Relaxed structures from a DFT study of these cases:
- the etch step (*Ge)2(*GeH)SiH + H2O2(g) → (*Ge)2SiH(OH) + *GeH(OH) (H2O2 breaking the Si-Ge dimer bond; Ge in place of three of the site's Si neighbours) on Si(100)-(2×1), with one H on each dimer atom
- the etch step H2O2(g) → H2O (near the surface, with no covalent bond to it) + O (on the site's own Si and its neighbour Ge), with the surface's Si-Ge (the named bond) parted (the first reaction of H2O2 near the Si-Ge dimer bond of (*Ge)2(*GeH)SiH; Ge in place of three of the site's Si neighbours) on Si(100)-(2×1), with one H on each dimer atom

They can include metastable forms and reference structures, such as a clean host or a free molecule. Learned potentials proposed many of the starting structures, and made any amorphous part.

A slab (Ge3H26O2Si53), relaxed in r2SCAN+rVV10 with the first 32 atoms held:
84
Lattice="10.8715 0 0 0 10.8715 0 0 0 25" pbc="T T F"
H 0.806 0.806 6.005
H 6.239 0.804 6
H 1.912 1.912 6.005
H 7.35 1.914 6
H 3.524 3.524 6.005
H 8.957 3.522 6
H 4.63 4.63 6.005
H 10.068 4.632 6
H 0.804 6.239 6
H 6.242 6.242 6.005
H 7.348 7.348 6.005
H 1.914 7.35 6
H 3.522 8.957 6
H 8.959 8.959 6.005
H 4.632 10.068 6
H 10.066 10.066 6.005
Si 0 0 6.928
Si 5.436 0 6.928
Si 2.718 2.718 6.928
Si 8.154 2.718 6.928
Si 0 5.436 6.928
Si 5.436 5.436 6.928
Si 2.718 8.154 6.928
Si 8.154 8.154 6.928
Si 4.077 1.359 8.287
Si 9.513 1.359 8.287
Si 1.359 4.077 8.287
Si 6.795 4.077 8.287
Si 4.077 6.795 8.287
Si 9.513 6.795 8.287
Si 1.359 9.513 8.287
Si 6.795 9.513 8.287
Si 8.128 0.027 9.644
Si 5.46 2.695 9.645
Si 10.848 2.742 9.643
Si 8.174 5.413 9.643
Si 2.7 5.455 9.647
Si 0.023 8.132 9.64
Si 5.412 8.174 9.643
Si 2.74 10.849 9.642
Si 1.359 1.36 10.917
Si 4.083 4.074 10.928
Si 6.791 6.792 10.922
Si 9.513 9.515 10.912
Si 6.795 1.362 11.09
Si 9.509 4.077 11.081
Si 1.359 6.795 11.077
Si 4.076 9.513 11.08
Si 10.868 0.003 12.23
Si 2.729 2.703 12.232
Si 5.451 5.422 12.248
Si 8.154 8.157 12.225
Si 8.158 2.721 12.495
Si 10.855 5.454 12.468
Si 2.701 8.168 12.474
Si 5.435 10.866 12.484
Si 9.586 1.276 13.729
Si 3.989 1.411 13.723
Si 6.743 4.165 13.746
Si 9.435 6.88 13.716
Si 6.88 9.442 13.718
Si 1.272 9.588 13.72
Ge 1.414 4.001 13.752
Ge 4.147 6.735 13.77
Si 2.209 0.484 14.949
Si 10.362 8.659 14.94
Si 8.661 10.362 14.943
Si 0.492 2.167 14.975
Ge 4.951 3.192 15.001
Si 3.222 4.916 15.005
Si 7.681 5.946 14.968
Si 5.997 7.663 14.965
H 2.6 0.092 16.336
H 8.1 5.58 16.349
H 5.627 8.104 16.35
H 10.743 8.276 16.332
H 8.275 10.738 16.336
H 0.115 2.54 16.371
H 5.341 2.758 16.418
H 2.812 5.286 16.396
O 5.512 5.408 17.444
H 4.596 5.373 17.754
H 6.169 7.122 17.86
O 6.094 6.323 18.406

A slab (Ge3H26O2Si53), relaxed in r2SCAN+rVV10 with the first 32 atoms held:
84
Lattice="10.8715 0 0 0 10.8715 0 0 0 25" pbc="T T F"
H 0.806 0.806 6.005
H 6.239 0.804 6
H 1.912 1.912 6.005
H 7.35 1.914 6
H 3.524 3.524 6.005
H 8.957 3.522 6
H 4.63 4.63 6.005
H 10.068 4.632 6
H 0.804 6.239 6
H 6.242 6.242 6.005
H 7.348 7.348 6.005
H 1.914 7.35 6
H 3.522 8.957 6
H 8.959 8.959 6.005
H 4.632 10.068 6
H 10.066 10.066 6.005
Si 0 0 6.928
Si 5.436 0 6.928
Si 2.718 2.718 6.928
Si 8.154 2.718 6.928
Si 0 5.436 6.928
Si 5.436 5.436 6.928
Si 2.718 8.154 6.928
Si 8.154 8.154 6.928
Si 4.077 1.359 8.287
Si 9.513 1.359 8.287
Si 1.359 4.077 8.287
Si 6.795 4.077 8.287
Si 4.077 6.795 8.287
Si 9.513 6.795 8.287
Si 1.359 9.513 8.287
Si 6.795 9.513 8.287
Si 8.127 0.026 9.643
Si 5.458 2.694 9.645
Si 10.851 2.742 9.644
Si 8.176 5.414 9.642
Si 2.699 5.453 9.646
Si 0.022 8.13 9.639
Si 5.412 8.177 9.643
Si 2.74 10.852 9.643
Si 1.363 1.364 10.922
Si 4.08 4.071 10.928
Si 6.792 6.793 10.918
Si 9.509 9.512 10.91
Si 6.792 1.36 11.09
Si 9.513 4.077 11.081
Si 1.358 6.793 11.076
Si 4.077 9.517 11.081
Si 10.867 0.001 12.223
Si 2.731 2.706 12.249
Si 5.449 5.425 12.236
Si 8.151 8.157 12.228
Si 8.157 2.721 12.485
Si 10.859 5.45 12.475
Si 2.703 8.166 12.466
Si 5.433 10.869 12.493
Si 9.581 1.271 13.717
Si 3.994 1.415 13.745
Si 6.739 4.161 13.728
Si 9.437 6.881 13.718
Si 6.876 9.437 13.725
Si 1.272 9.586 13.708
Ge 1.425 4.011 13.776
Ge 4.144 6.73 13.757
Si 7.668 5.947 14.947
Si 10.365 8.662 14.937
Si 8.661 10.361 14.939
Si 2.207 0.47 14.952
Si 0.489 2.157 14.96
Ge 4.953 3.212 15.01
Si 3.23 4.936 15.036
Si 5.981 7.661 14.97
H 2.572 0.045 16.334
H 8.063 5.563 16.335
H 10.75 8.283 16.33
H 8.286 10.745 16.334
H 0.072 2.509 16.357
H 5.396 2.803 16.421
H 2.859 5.358 16.413
H 5.618 8.047 16.366
O 2.675 2.652 17.425
H 1.735 2.702 17.654
O 3.256 3.475 18.471
H 3.781 2.808 18.933

A slab (Ge3H26O2Si53), relaxed in r2SCAN+rVV10 with the first 32 atoms held:
84
Lattice="10.8715 0 0 0 10.8715 0 0 0 25" pbc="T T F"
H 0.806 0.806 6.005
H 6.239 0.804 6
H 1.912 1.912 6.005
H 7.35 1.914 6
H 3.524 3.524 6.005
H 8.957 3.522 6
H 4.63 4.63 6.005
H 10.068 4.632 6
H 0.804 6.239 6
H 6.242 6.242 6.005
H 7.348 7.348 6.005
H 1.914 7.35 6
H 3.522 8.957 6
H 8.959 8.959 6.005
H 4.632 10.068 6
H 10.066 10.066 6.005
Si 0 0 6.928
Si 5.436 0 6.928
Si 2.718 2.718 6.928
Si 8.154 2.718 6.928
Si 0 5.436 6.928
Si 5.436 5.436 6.928
Si 2.718 8.154 6.928
Si 8.154 8.154 6.928
Si 4.077 1.359 8.287
Si 9.513 1.359 8.287
Si 1.359 4.077 8.287
Si 6.795 4.077 8.287
Si 4.077 6.795 8.287
Si 9.513 6.795 8.287
Si 1.359 9.513 8.287
Si 6.795 9.513 8.287
Si 8.129 0.026 9.644
Si 5.46 2.696 9.645
Si 10.848 2.742 9.643
Si 8.172 5.414 9.643
Si 2.7 5.455 9.647
Si 0.024 8.132 9.64
Si 5.412 8.174 9.644
Si 2.74 10.848 9.642
Si 1.359 1.359 10.915
Si 4.083 4.076 10.928
Si 6.79 6.791 10.923
Si 9.513 9.514 10.912
Si 6.795 1.362 11.089
Si 9.508 4.078 11.079
Si 1.361 6.796 11.078
Si 4.076 9.511 11.08
Si 10.868 0.003 12.23
Si 2.73 2.701 12.229
Si 8.154 8.157 12.225
Si 5.444 5.429 12.252
Si 8.158 2.722 12.493
Si 10.857 5.452 12.466
Si 2.704 8.165 12.479
Si 5.437 10.863 12.481
Si 9.586 1.277 13.728
Si 3.992 1.407 13.719
Ge 1.42 4.003 13.747
Si 6.739 4.164 13.741
Si 9.44 6.88 13.714
Si 6.878 9.436 13.717
Si 1.272 9.588 13.719
Ge 4.151 6.74 13.789
Si 2.21 0.485 14.947
Si 10.362 8.662 14.939
Si 8.657 10.363 14.938
Si 0.496 2.17 14.968
Ge 4.944 3.191 14.996
Si 3.219 4.915 15.014
Si 7.67 5.959 14.951
Si 5.992 7.679 14.994
H 2.599 0.097 16.336
H 8.095 5.566 16.332
H 10.743 8.278 16.332
H 8.275 10.739 16.332
H 0.121 2.544 16.365
H 5.349 2.753 16.41
H 2.792 5.263 16.402
H 5.646 8.111 16.376
O 5.422 5.508 17.411
H 6.246 5.464 17.915
O 4.627 6.359 18.281
H 3.864 5.781 18.415

A slab (Ge3H26O2Si53), relaxed in r2SCAN+rVV10 with the first 32 atoms held:
84
Lattice="10.8715 0 0 0 10.8715 0 0 0 25" pbc="T T F"
H 0.806 0.806 6.005
H 6.239 0.804 6
H 1.912 1.912 6.005
H 7.35 1.914 6
H 3.524 3.524 6.005
H 8.957 3.522 6
H 4.63 4.63 6.005
H 10.068 4.632 6
H 0.804 6.239 6
H 6.242 6.242 6.005
H 7.348 7.348 6.005
H 1.914 7.35 6
H 3.522 8.957 6
H 8.959 8.959 6.005
H 4.632 10.068 6
H 10.066 10.066 6.005
Si 0 0 6.928
Si 5.436 0 6.928
Si 2.718 2.718 6.928
Si 8.154 2.718 6.928
Si 0 5.436 6.928
Si 5.436 5.436 6.928
Si 2.718 8.154 6.928
Si 8.154 8.154 6.928
Si 4.077 1.359 8.287
Si 9.513 1.359 8.287
Si 1.359 4.077 8.287
Si 6.795 4.077 8.287
Si 4.077 6.795 8.287
Si 9.513 6.795 8.287
Si 1.359 9.513 8.287
Si 6.795 9.513 8.287
Si 8.128 0.025 9.644
Si 5.458 2.694 9.645
Si 10.851 2.742 9.644
Si 8.177 5.413 9.641
Si 2.698 5.454 9.647
Si 0.022 8.131 9.64
Si 5.412 8.177 9.643
Si 2.74 10.852 9.642
Si 1.362 1.363 10.922
Si 4.079 4.071 10.928
Si 6.795 6.795 10.916
Si 9.51 9.512 10.912
Si 6.793 1.36 11.089
Si 9.513 4.078 11.08
Si 1.357 6.794 11.077
Si 4.076 9.517 11.079
Si 10.867 0.002 12.225
Si 2.726 2.708 12.249
Si 5.451 5.426 12.23
Si 8.152 8.157 12.231
Si 8.162 2.717 12.483
Si 10.859 5.451 12.477
Si 2.702 8.169 12.465
Si 5.434 10.867 12.491
Si 9.59 1.277 13.721
Si 3.991 1.413 13.74
Si 6.749 4.167 13.718
Ge 4.151 6.736 13.749
Si 9.439 6.882 13.723
Si 6.879 9.44 13.728
Si 1.271 9.585 13.71
Ge 1.415 4.004 13.78
Si 2.194 0.485 14.942
Si 10.364 8.666 14.942
Si 8.662 10.369 14.941
Si 0.477 2.169 14.993
Ge 4.956 3.218 14.986
Si 3.227 4.942 15.017
Si 7.669 5.946 14.951
Si 5.984 7.662 14.971
H 2.586 0.035 16.319
H 8.049 5.55 16.34
H 10.752 8.289 16.334
H 8.284 10.753 16.334
H 0.062 2.515 16.38
H 5.398 2.814 16.406
H 2.878 5.354 16.405
H 5.613 8.037 16.369
O 2.637 2.763 17.398
H 3.548 2.86 17.712
H 2.086 1.02 17.838
O 2.103 1.831 18.371

A slab (Ge3H26O2Si53), relaxed in r2SCAN+rVV10 with the first 32 atoms held:
84
Lattice="10.8715 0 0 0 10.8715 0 0 0 25" pbc="T T F"
H 0.806 0.806 6.005
H 6.239 0.804 6
H 1.912 1.912 6.005
H 7.35 1.914 6
H 3.524 3.524 6.005
H 8.957 3.522 6
H 4.63 4.63 6.005
H 10.068 4.632 6
H 0.804 6.239 6
H 6.242 6.242 6.005
H 7.348 7.348 6.005
H 1.914 7.35 6
H 3.522 8.957 6
H 8.959 8.959 6.005
H 4.632 10.068 6
H 10.066 10.066 6.005
Si 0 0 6.928
Si 5.436 0 6.928
Si 2.718 2.718 6.928
Si 8.154 2.718 6.928
Si 0 5.436 6.928
Si 5.436 5.436 6.928
Si 2.718 8.154 6.928
Si 8.154 8.154 6.928
Si 4.077 1.359 8.287
Si 9.513 1.359 8.287
Si 1.359 4.077 8.287
Si 6.795 4.077 8.287
Si 4.077 6.795 8.287
Si 9.513 6.795 8.287
Si 1.359 9.513 8.287
Si 6.795 9.513 8.287
Si 8.131 0.022 9.644
Si 5.462 2.692 9.644
Si 10.869 2.735 9.643
Si 8.155 5.422 9.642
Si 2.695 5.459 9.648
Si 0.022 8.131 9.64
Si 5.42 8.158 9.642
Si 2.732 10.869 9.643
Si 4.082 4.073 10.924
Si 9.512 9.513 10.916
Si 1.386 1.387 10.964
Si 9.516 4.081 11.032
Si 6.766 6.768 10.962
Si 4.073 9.51 11.035
Si 6.797 1.358 11.088
Si 1.355 6.8 11.081
Si 0.003 0.007 12.232
Si 8.146 8.15 12.232
Si 2.763 2.757 12.304
Si 5.399 5.392 12.302
Si 8.198 2.726 12.448
Si 10.835 5.437 12.444
Si 2.716 8.19 12.446
Si 5.428 10.83 12.449
Si 9.593 1.28 13.722
Si 3.995 1.351 13.723
Si 6.8 4.156 13.717
Si 9.44 6.875 13.713
Si 6.873 9.432 13.723
Si 1.278 9.588 13.714
Ge 1.396 4.042 13.786
Ge 4.111 6.755 13.786
Si 10.361 8.666 14.929
Si 8.662 10.363 14.926
Si 2.195 0.48 14.972
Si 0.486 2.178 14.984
Ge 5.617 2.531 15.013
Si 7.672 5.957 14.962
Si 5.975 7.666 14.984
Si 2.529 5.622 15.177
H 6.653 1.522 15.549
H 1.5 6.655 15.482
H 10.719 8.311 16.332
H 8.3 10.726 16.328
H 2.582 0.082 16.357
H 0.094 2.522 16.382
H 8.062 5.564 16.35
H 5.633 8.051 16.384
O 4.868 3.182 16.546
H 3.738 4.365 16.619
O 3.06 5.083 16.612
H 5.527 3.266 17.241

A slab (Ge3H26O2Si53), relaxed in r2SCAN+rVV10 with the first 32 atoms held:
84
Lattice="10.8715 0 0 0 10.8715 0 0 0 25" pbc="T T F"
H 0.806 0.806 6.005
H 6.239 0.804 6
H 1.912 1.912 6.005
H 7.35 1.914 6
H 3.524 3.524 6.005
H 8.957 3.522 6
H 4.63 4.63 6.005
H 10.068 4.632 6
H 0.804 6.239 6
H 6.242 6.242 6.005
H 7.348 7.348 6.005
H 1.914 7.35 6
H 3.522 8.957 6
H 8.959 8.959 6.005
H 4.632 10.068 6
H 10.066 10.066 6.005
Si 0 0 6.928
Si 5.436 0 6.928
Si 2.718 2.718 6.928
Si 8.154 2.718 6.928
Si 0 5.436 6.928
Si 5.436 5.436 6.928
Si 2.718 8.154 6.928
Si 8.154 8.154 6.928
Si 4.077 1.359 8.287
Si 9.513 1.359 8.287
Si 1.359 4.077 8.287
Si 6.795 4.077 8.287
Si 4.077 6.795 8.287
Si 9.513 6.795 8.287
Si 1.359 9.513 8.287
Si 6.795 9.513 8.287
Si 8.128 0.025 9.644
Si 5.463 2.691 9.646
Si 10.869 2.734 9.642
Si 8.157 5.421 9.642
Si 2.695 5.458 9.648
Si 0.02 8.134 9.64
Si 5.42 8.156 9.642
Si 2.733 10.869 9.642
Si 4.082 4.072 10.923
Si 9.511 9.515 10.916
Si 1.387 1.388 10.964
Si 9.511 4.076 11.034
Si 6.767 6.766 10.963
Si 4.077 9.514 11.033
Si 6.796 1.357 11.093
Si 1.355 6.8 11.078
Si 0.001 0.009 12.231
Si 8.145 8.152 12.232
Si 2.776 2.743 12.304
Si 5.411 5.378 12.302
Si 10.827 5.442 12.437
Si 2.712 8.199 12.437
Si 8.19 2.731 12.457
Si 5.422 10.835 12.456
Si 9.588 1.282 13.722
Si 4.013 1.366 13.743
Si 6.785 4.139 13.742
Si 9.433 6.875 13.713
Si 6.872 9.437 13.722
Si 1.277 9.592 13.712
Ge 1.379 4.02 13.764
Ge 4.127 6.769 13.761
Si 10.36 8.665 14.923
Si 8.663 10.362 14.929
Si 2.205 0.479 14.966
Si 0.486 2.166 14.99
Si 7.674 5.946 14.964
Si 5.985 7.664 14.981
Ge 5.627 2.524 15.092
Si 2.517 5.625 15.088
H 6.684 1.476 15.479
H 1.516 6.662 15.477
H 10.724 8.302 16.324
H 8.308 10.717 16.334
H 2.578 0.077 16.353
H 0.1 2.531 16.384
H 8.071 5.576 16.354
H 5.621 8.046 16.378
O 3.083 4.954 16.507
H 4.344 3.707 16.625
O 5.074 3.069 16.69
H 3.168 5.546 17.259
